Relaxed crystal structures

PrPd2Au3 (Imm2), relaxed in r2SCAN:
{"group": "Imm2", "cell": {"a": 5.428, "b": 5.501, "c": 7.664}, "sites": [["Pr", "2a", 0, 0, 0], ["Pd", "4d", 0, 0.2491, 0.3722], ["Au", "2b", 0, 0.5, 0.7461], ["Au", "4c", 0.2493, 0, 0.6207]]}

Ba2PdAu (Amm2), relaxed in r2SCAN:
{"group": "Amm2", "cell": {"a": 4.79, "b": 4.466, "c": 12.06}, "sites": [["Ba", "2a", 0, 0, 0.138], ["Pd", "2a", 0, 0, 0.431], ["Ba", "2b", 0.5, 0, 0.865], ["Au", "2b", 0.5, 0, 0.5758]]}

Ba2PdAu (P21/m), relaxed in r2SCAN:
{"group": "P2_1/m", "cell": {"a": 8.954, "b": 4.759, "c": 6.47, "beta": 110.42}, "sites": [["Ba", "2e", 0.0715, 0.75, 0.2706], ["Ba", "2e", 0.5652, 0.75, 0.274], ["Pd", "2e", 0.285, 0.25, 0.142], ["Au", "2e", 0.7876, 0.25, 0.1506]]}

Sr2PdAu (P21/m), relaxed in r2SCAN:
{"group": "P2_1/m", "cell": {"a": 8.527, "b": 4.606, "c": 6.172, "beta": 110.71}, "sites": [["Sr", "2e", 0.0722, 0.75, 0.2756], ["Sr", "2e", 0.5677, 0.75, 0.2795], ["Pd", "2e", 0.2854, 0.25, 0.1431], ["Au", "2e", 0.7875, 0.25, 0.1504]]}

Ra2PdAu (P21/m), relaxed in r2SCAN:
{"group": "P2_1/m", "cell": {"a": 9.136, "b": 4.865, "c": 6.652, "beta": 110.33}, "sites": [["Ra", "2e", 0.0727, 0.75, 0.2729], ["Ra", "2e", 0.5647, 0.75, 0.2743], ["Pd", "2e", 0.2833, 0.25, 0.1352], ["Au", "2e", 0.786, 0.25, 0.1454]]}

Ba3Pd2Au2 (Immm), relaxed in r2SCAN:
{"group": "Immm", "cell": {"a": 4.411, "b": 4.624, "c": 20.562}, "sites": [["Ba", "2a", 0, 0, 0], ["Ba", "4j", 0.5, 0, 0.3145], ["Pd", "4j", 0.5, 0, 0.1449], ["Au", "4i", 0, 0, 0.4324]]}

La2PdAu (P21/m), relaxed in r2SCAN:
{"group": "P2_1/m", "cell": {"a": 7.96, "b": 4.675, "c": 6.069, "beta": 109.17}, "sites": [["La", "2e", 0.0719, 0.75, 0.2678], ["La", "2e", 0.563, 0.75, 0.2731], ["Pd", "2e", 0.2939, 0.25, 0.1761], ["Au", "2e", 0.7929, 0.25, 0.1749]]}

Ba2PdAu (Pmn21), relaxed in r2SCAN:
{"group": "Pmn2_1", "cell": {"a": 4.749, "b": 8.456, "c": 6.414}, "sites": [["Ba", "2a", 0, 0.9369, 0.13], ["Ba", "2a", 0, 0.4282, 0.3585], ["Pd", "2a", 0, 0.7858, 0.6206], ["Au", "2a", 0, 0.2878, 0.8671]]}

Ba2PdAu (P21/m), relaxed in r2SCAN:
{"group": "P2_1/m", "cell": {"a": 8.867, "b": 4.824, "c": 6.427, "beta": 110.12}, "sites": [["Ba", "2e", 0.3066, 0.75, 0.2694], ["Ba", "2e", 0.8276, 0.75, 0.2733], ["Pd", "2e", 0.0358, 0.25, 0.1478], ["Au", "2e", 0.5387, 0.25, 0.1527]]}
